Relaxed surfaces of SnSi11Ge20 (I-42m)

Miller indices refer to the conventional cell with roughly a = 11.2 Å, c = 11.2 Å. A slab's termination, or an adsorbate's site, needn't be the most stable one. Unless it was free, the lattice is the bulk crystal's, which may come from another functional.

A (001) slab (40 Ge, 22 Si and 2 Sn atoms), relaxed in r2SCAN with the first 32 atoms held:
64
Lattice="11.2207 0 0 0 11.2207 0 0 0 24.1045" pbc="T T F"
Si 5.617 2.779 9.921
Si 2.779 5.617 9.921
Si 8.442 5.604 9.921
Si 5.604 8.442 9.921
Si 2.832 0.007 9.978
Si 0.007 2.832 9.978
Si 11.214 8.389 9.978
Si 8.389 11.214 9.978
Ge 7.093 4.128 11.238
Ge 4.128 7.093 11.238
Ge 9.849 1.371 11.337
Ge 1.371 9.849 11.337
Ge 4.241 1.387 11.352
Ge 1.387 4.241 11.352
Ge 9.833 6.979 11.352
Ge 6.979 9.833 11.352
Si 0 0 12.756
Si 5.61 0 12.756
Ge 2.779 2.779 12.759
Ge 8.441 2.779 12.753
Si 0 5.61 12.756
Sn 5.61 5.61 12.756
Ge 2.779 8.441 12.753
Ge 8.441 8.441 12.759
Ge 1.371 1.371 14.175
Ge 6.979 1.387 14.16
Ge 9.833 4.241 14.16
Ge 1.387 6.979 14.16
Ge 4.241 9.833 14.16
Ge 9.849 9.849 14.175
Ge 4.128 4.128 14.274
Ge 7.093 7.093 14.274
Sn 11.028 0.193 6.802
Ge 3.304 7.917 6.945
Ge 2.386 3.219 6.986
Ge 8.001 8.835 6.986
Ge 9.211 2.01 7.657
Si 0.818 4.92 7.803
Si 6.301 10.403 7.803
Si 4.952 6.269 7.854
Ge 6.986 1.366 8.489
Ge 4.143 4.157 8.525
Ge 9.855 4.235 8.489
Ge 1.464 7.09 8.485
Ge 7.064 7.077 8.525
Ge 4.131 9.757 8.485
Ge 1.424 1.481 8.574
Ge 9.739 9.797 8.574
Si 5.704 2.832 15.636
Si 0.049 2.917 15.591
Si 2.665 5.544 15.634
Si 8.389 5.517 15.636
Si 0.117 8.465 15.597
Si 5.677 8.556 15.634
Si 2.756 11.104 15.597
Si 8.303 11.172 15.591
Ge 4.84 0.747 16.429
Ge 9.167 2.054 16.368
Ge 10.474 6.381 16.429
Ge 3.567 7.654 16.38
Ge 1.838 9.383 17.132
Ge 7.434 3.786 17.152
Ge 0.968 4.615 17.18
Ge 6.606 10.253 17.18

A (100) slab (80 Ge, 44 Si and 4 Sn atoms), relaxed in r2SCAN with the first 48 atoms held:
128
Lattice="11.2207 0 0 0 22.451 0 0 0 25.5007" pbc="T T F"
Si 0 0 11.268
Si 5.61 0 11.268
Si 2.779 2.778 11.274
Si 8.442 2.778 11.261
Si 0 5.613 11.268
Sn 5.61 5.613 11.268
Si 2.779 8.447 11.261
Si 8.442 8.447 11.274
Si 0 11.226 11.268
Si 5.61 11.226 11.268
Si 2.779 14.004 11.274
Si 8.442 14.004 11.261
Si 0 16.838 11.268
Sn 5.61 16.838 11.268
Si 2.779 19.673 11.261
Si 8.442 19.673 11.274
Ge 6.982 1.419 12.639
Ge 9.833 4.209 12.637
Ge 1.387 7.017 12.637
Ge 4.239 9.807 12.639
Ge 6.982 12.644 12.639
Ge 9.833 15.434 12.637
Ge 1.387 18.242 12.637
Ge 4.239 21.032 12.639
Ge 1.369 1.404 12.655
Ge 9.852 9.821 12.655
Ge 1.369 12.63 12.655
Ge 9.852 21.047 12.655
Ge 4.128 4.095 12.75
Ge 7.093 7.13 12.75
Ge 4.128 15.321 12.75
Ge 7.093 18.356 12.75
Ge 8.39 0.003 14.047
Si 11.214 2.835 14.047
Si 0.007 8.391 14.047
Ge 2.831 11.222 14.047
Ge 8.39 11.229 14.047
Si 11.214 14.06 14.047
Si 0.007 19.616 14.047
Ge 2.831 22.448 14.047
Si 5.604 2.778 14.099
Ge 2.779 5.61 14.099
Ge 8.441 5.616 14.099
Si 5.617 8.447 14.099
Si 5.604 14.004 14.099
Ge 2.779 16.835 14.099
Ge 8.441 16.841 14.099
Si 5.617 19.673 14.099
Ge 9.234 8.673 7.097
Ge 9.234 19.899 7.097
Ge 2.4 0.488 8.226
Ge 3.282 5.054 8.249
Ge 7.988 6.227 8.187
Ge 2.4 11.713 8.226
Ge 3.282 16.279 8.249
Ge 7.988 17.453 8.187
Ge 8.747 10.724 8.41
Ge 8.747 21.949 8.41
Si 10.881 8.826 8.742
Si 10.881 20.052 8.742
Si 0.726 2.084 9.129
Si 5.048 3.485 9.141
Si 6.177 7.729 9.074
Si 0.726 13.309 9.129
Si 5.048 14.71 9.141
Si 6.177 18.955 9.074
Ge 7.242 4.179 9.626
Ge 4.001 7.057 9.644
Ge 7.242 15.405 9.626
Ge 4.001 18.282 9.644
Ge 9.809 1.309 9.836
Ge 1.461 4.23 9.846
Ge 1.464 9.988 9.848
Ge 9.809 12.535 9.836
Ge 1.461 15.455 9.846
Ge 1.464 21.213 9.848
Ge 4.152 1.39 9.867
Ge 9.767 7.035 9.885
Ge 6.997 9.803 9.908
Ge 4.152 12.616 9.867
Ge 9.767 18.26 9.885
Ge 6.997 21.028 9.908
Ge 9.748 1.495 15.428
Ge 1.332 4.208 15.444
Ge 4.256 7.016 15.407
Ge 9.748 12.721 15.428
Ge 1.332 15.433 15.444
Ge 4.256 18.242 15.407
Ge 1.456 9.696 15.496
Ge 6.981 9.883 15.474
Ge 1.456 20.922 15.496
Ge 6.981 21.108 15.474
Ge 4.194 1.406 15.585
Ge 6.98 4.208 15.551
Ge 9.878 7.037 15.563
Ge 4.194 12.631 15.585
Ge 6.98 15.434 15.551
Ge 9.878 18.262 15.563
Si 8.423 2.795 16.939
Si 2.75 2.907 16.899
Si 5.504 5.599 16.897
Si 2.963 8.394 16.891
Si 8.589 8.674 16.858
Si 8.423 14.021 16.939
Si 2.75 14.132 16.899
Si 5.504 16.824 16.897
Si 2.963 19.62 16.891
Si 8.589 19.899 16.858
Si 11.165 5.5 16.961
Si 5.651 11.206 16.982
Si 11.165 16.726 16.961
Si 5.651 22.432 16.982
Sn 10.798 10.82 17.06
Sn 10.798 22.046 17.06
Ge 2.093 6.291 17.717
Ge 6.445 7.766 17.66
Ge 2.093 17.517 17.717
Ge 6.445 18.991 17.66
Ge 0.549 2.045 17.754
Ge 0.549 13.271 17.754
Ge 6.473 1.958 18.129
Ge 6.473 13.183 18.129
Ge 4.672 9.402 18.38
Ge 4.672 20.627 18.38
Ge 10.112 3.827 18.453
Ge 3.821 4.561 18.465
Ge 10.112 15.053 18.453
Ge 3.821 15.786 18.465

A (101) slab (40 Ge, 22 Si and 2 Sn atoms), relaxed in r2SCAN with the first 32 atoms held:
64
Lattice="9.7188 0 0 3.2414 9.1623 0 0 0 28.2153" pbc="T T F"
Ge 5.642 5.804 10.993
Ge 6.476 1.111 11.115
Ge 2.438 3.4 11.121
Si 9.753 3.427 11.116
Ge 3.211 5.737 11.11
Si 6.476 8.046 11.106
Ge 8.899 7.971 11.12
Ge 8.936 1.146 11.154
Ge 5.601 2.144 13.139
Si 3.21 2.261 13.116
Sn 6.477 4.579 13.115
Ge 9.065 4.593 13.091
Si 9.753 6.887 13.114
Ge 12.157 6.895 13.139
Ge 5.641 9.159 13.091
Si 12.957 9.16 13.115
Si 6.471 1.107 15.114
Ge 8.895 1.116 15.076
Ge 2.472 3.427 15.11
Ge 9.748 3.424 15.115
Si 3.21 5.737 15.123
Ge 6.476 8.045 15.12
Ge 8.936 7.994 15.109
Ge 5.601 5.775 15.236
Si 9.712 0.003 17.044
Ge 5.639 2.307 17.05
Ge 2.417 0.029 17.116
Si 3.236 2.288 17.083
Si 6.471 4.583 17.122
Ge 8.895 4.611 17.094
Si 9.716 6.869 17.083
Ge 12.118 6.89 17.072
Ge 9.518 3.719 6.743
Ge 5.794 5.49 6.785
Ge 9.095 7.803 6.842
Ge 8.795 1.496 7.583
Ge 2.141 3.678 7.567
Ge 6.755 7.617 7.577
Si 6.577 0.789 7.678
Si 3.54 5.536 7.659
Si 6.448 4.665 9.028
Ge 2.446 0.003 9.13
Si 3.219 2.266 9.142
Ge 5.615 2.385 9.139
Ge 8.933 4.539 9.113
Si 9.656 6.905 9.076
Ge 12.072 6.971 9.13
Si 0.045 0.026 9.179
Ge 8.902 1.194 18.98
Ge 2.394 3.418 19.046
Ge 8.884 8.009 19.045
Ge 6.441 1.185 19.094
Si 9.695 3.461 19.066
Ge 3.172 5.765 19.137
Ge 5.651 5.795 19.089
Si 6.471 8.072 19.112
Si 3.541 1.961 20.537
Si 6.711 4.242 20.496
Si 9.927 6.481 20.539
Sn 3.507 8.778 20.765
Ge 8.985 4.389 21.21
Ge 5.785 2.203 21.327
Ge 6.089 8.98 21.372
Ge 2.412 6.465 21.488

A (211) slab (60 Ge, 33 Si and 3 Sn atoms), relaxed in r2SCAN with the first 32 atoms held:
96
Lattice="9.7188 0 0 0.0055 15.8719 0 0 0 26.9096" pbc="T T F"
Si 3.235 2.005 11.721
Ge 3.24 13.864 11.721
Ge 5.658 1.991 11.796
Ge 3.27 5.932 11.761
Ge 5.713 5.937 11.758
Si 3.275 9.932 11.759
Ge 5.68 9.926 11.786
Ge 5.7 13.874 11.772
Si 6.477 3.964 12.897
Ge 8.88 3.997 12.878
Si 6.451 7.931 12.925
Si 6.48 11.9 12.897
Ge 8.882 11.911 12.875
Ge 8.921 15.844 12.871
Si 6.517 15.869 12.88
Ge 8.842 7.908 13.042
Ge 9.688 2 14.03
Ge 2.401 2.117 13.963
Ge 2.458 9.893 14.04
Ge 2.365 13.746 13.991
Si 9.692 13.859 14.029
Si 9.713 5.932 14.078
Ge 2.417 5.971 14.069
Ge 9.717 9.932 14.075
Ge 5.824 0.02 15.173
Ge 5.658 3.93 15.156
Si 3.235 4.002 15.181
Si 3.239 7.931 15.187
Ge 5.641 7.956 15.188
Si 3.235 11.861 15.183
Ge 5.659 11.888 15.154
Sn 3.241 15.867 15.187
Ge 2.517 10.006 6.846
Ge 2.572 1.986 6.862
Ge 9.594 5.099 7.033
Ge 9.605 13.258 7.085
Si 0.554 2.833 7.716
Ge 2.111 5.777 7.696
Si 0.507 10.943 7.661
Ge 2.156 13.77 7.744
Ge 5.753 3.982 7.896
Ge 5.764 11.967 7.893
Si 3.057 7.988 8.184
Si 3.099 0.059 8.308
Si 3.37 3.852 8.282
Si 3.382 11.814 8.293
Ge 5.389 7.871 8.726
Ge 5.453 15.811 8.822
Ge 8.796 5.751 9.333
Ge 6.438 2.108 9.387
Si 6.364 5.776 9.421
Ge 8.831 10.039 9.365
Ge 6.355 10.064 9.366
Ge 8.915 1.944 9.486
Si 6.451 13.737 9.451
Ge 8.892 13.863 9.46
Sn 9.687 7.887 10.538
Ge 2.392 0.024 10.645
Si 9.683 3.939 10.639
Ge 2.403 3.972 10.554
Ge 2.596 7.961 10.596
Ge 2.419 11.87 10.557
Si 9.696 11.928 10.635
Si 9.706 15.836 10.579
Ge 8.944 2.007 16.341
Ge 6.501 5.94 16.28
Si 6.486 9.938 16.331
Ge 6.563 13.863 16.273
Si 6.515 2.004 16.351
Ge 8.966 5.963 16.409
Ge 8.93 9.952 16.356
Ge 8.998 13.882 16.361
Si 9.625 0.025 17.539
Ge 2.408 3.873 17.495
Si 9.695 3.954 17.535
Si 9.692 7.999 17.549
Ge 2.433 8.052 17.498
Ge 2.437 11.823 17.479
Si 0.009 11.911 17.515
Ge 2.324 0.115 17.744
Si 3.417 5.948 18.088
Si 3.398 13.919 18.136
Ge 5.367 1.912 18.572
Ge 5.426 9.962 18.566
Ge 5.738 5.831 18.682
Ge 5.767 13.894 18.656
Si 6.827 0.132 19.124
Ge 2.971 2.07 19.148
Si 6.796 3.708 19.102
Ge 2.997 9.946 19.058
Si 6.836 11.77 19.115
Sn 7.052 8.055 19.402
Ge 8.991 0.643 19.839
Ge 8.979 3.268 19.779
Ge 9.046 11.375 19.795
Ge 9.5 8.779 19.961

A (111) slab (80 Ge, 44 Si and 4 Sn atoms), relaxed in r2SCAN with the first 64 atoms held:
128
Lattice="15.8719 0 0 7.9393 13.7435 0 0 0 24.9101" pbc="T T F"
Ge 5.936 1.187 10.437
Ge 3.997 4.546 10.437
Ge 11.911 4.545 10.435
Ge 15.843 4.579 10.418
Ge 13.747 7.935 10.42
Ge 9.894 8.04 10.435
Ge 17.99 7.963 10.38
Ge 11.89 11.428 10.418
Ge 19.804 11.431 10.419
Ge 15.894 11.594 10.38
Ge 1.99 1.148 10.491
Ge 9.925 1.163 10.474
Ge 13.873 1.176 10.456
Ge 5.972 8.012 10.474
Ge 7.958 11.424 10.456
Ge 7.907 4.564 10.604
Si 15.868 2.315 11.228
Si 9.942 12.582 11.228
Ge 21.801 12.583 11.227
Si 3.963 2.287 11.256
Si 7.93 2.27 11.291
Si 11.899 2.287 11.256
Si 5.932 5.731 11.291
Ge 9.932 5.732 11.287
Si 13.859 5.693 11.253
Ge 17.872 5.693 11.254
Si 7.933 9.159 11.256
Si 11.862 9.153 11.253
Sn 15.868 9.159 11.256
Si 19.875 9.154 11.251
Ge 13.869 12.628 11.254
Si 17.869 12.631 11.251
Ge 15.89 2.431 13.619
Ge 10.054 12.543 13.619
Ge 3.929 2.268 13.658
Ge 7.954 2.261 13.695
Ge 11.887 2.265 13.658
Ge 9.926 5.729 13.73
Ge 17.861 5.743 13.714
Ge 5.937 5.757 13.695
Ge 13.872 5.767 13.676
Ge 11.933 9.127 13.676
Ge 19.847 9.125 13.674
Ge 7.907 9.16 13.658
Ge 21.683 12.515 13.659
Ge 13.908 12.593 13.714
Ge 17.829 12.621 13.674
Ge 15.843 9.144 13.844
Ge 5.925 3.42 14.467
Si 9.939 3.419 14.467
Ge 13.866 3.465 14.493
Si 17.865 3.468 14.49
Si 7.932 6.895 14.467
Si 11.899 6.868 14.495
Si 15.866 6.851 14.53
Si 19.835 6.868 14.495
Ge 9.936 10.273 14.493
Si 13.868 10.311 14.53
Ge 17.868 10.313 14.527
Si 21.795 10.273 14.492
Si 11.939 13.735 14.49
Si 15.868 13.74 14.495
Si 19.798 13.734 14.492
Sn 23.804 13.74 14.495
Ge 5.861 3.383 6.711
Ge 10.044 3.455 6.69
Ge 8.016 6.969 6.69
Ge 15.942 6.884 6.797
Ge 17.827 10.29 6.81
Ge 13.935 10.361 6.797
Ge 23.765 13.717 6.753
Ge 13.91 3.448 7.703
Ge 17.858 3.482 7.713
Ge 11.97 6.909 7.73
Ge 19.774 6.892 7.726
Ge 9.943 10.321 7.703
Ge 21.809 10.341 7.721
Ge 11.948 13.721 7.713
Ge 15.859 13.675 7.726
Ge 19.864 13.711 7.721
Sn 7.943 4.584 7.908
Ge 14.062 8.117 7.874
Si 17.741 8.102 7.923
Si 15.889 11.309 7.923
Ge 1.849 1.067 7.963
Si 14.023 1.069 8.003
Si 5.957 1.305 7.996
Ge 9.928 1.319 7.962
Si 4.109 4.505 7.996
Si 11.802 4.522 8.004
Si 15.878 4.76 7.977
Ge 6.109 7.937 7.962
Si 9.819 7.958 8.004
Si 12.064 11.368 7.977
Si 19.678 11.358 7.986
Si 7.94 11.608 8.003
Ge 11.818 0.085 16.912
Ge 9.911 3.343 16.887
Ge 17.734 3.372 16.924
Ge 7.852 6.91 16.887
Ge 12.036 6.947 16.942
Ge 5.985 10.191 16.912
Ge 11.79 13.669 16.924
Ge 8.053 0.093 16.952
Ge 6.016 3.472 17.002
Ge 14.056 3.52 17.028
Ge 15.76 6.8 16.97
Ge 4.109 6.927 16.952
Ge 13.771 10.245 16.97
Ge 10.079 10.411 17.028
Si 5.889 1.106 17.103
Si 3.904 4.546 17.103
Si 11.915 4.556 17.11
Si 9.906 8.038 17.11
Ge 17.869 10.314 17.066
Si 13.946 1.141 17.181
Si 17.834 7.925 17.183
Si 7.964 11.505 17.181
Si 15.784 11.479 17.183
Ge 0.181 0.104 17.283
Si 19.922 11.499 17.281
Si 15.97 4.614 18.011
Si 11.984 11.521 18.011
Ge 9.972 1.202 18.171
Ge 2.177 1.257 18.24
Ge 6.029 8.034 18.171
Ge 13.94 8.046 18.176
Sn 8.061 4.653 18.343
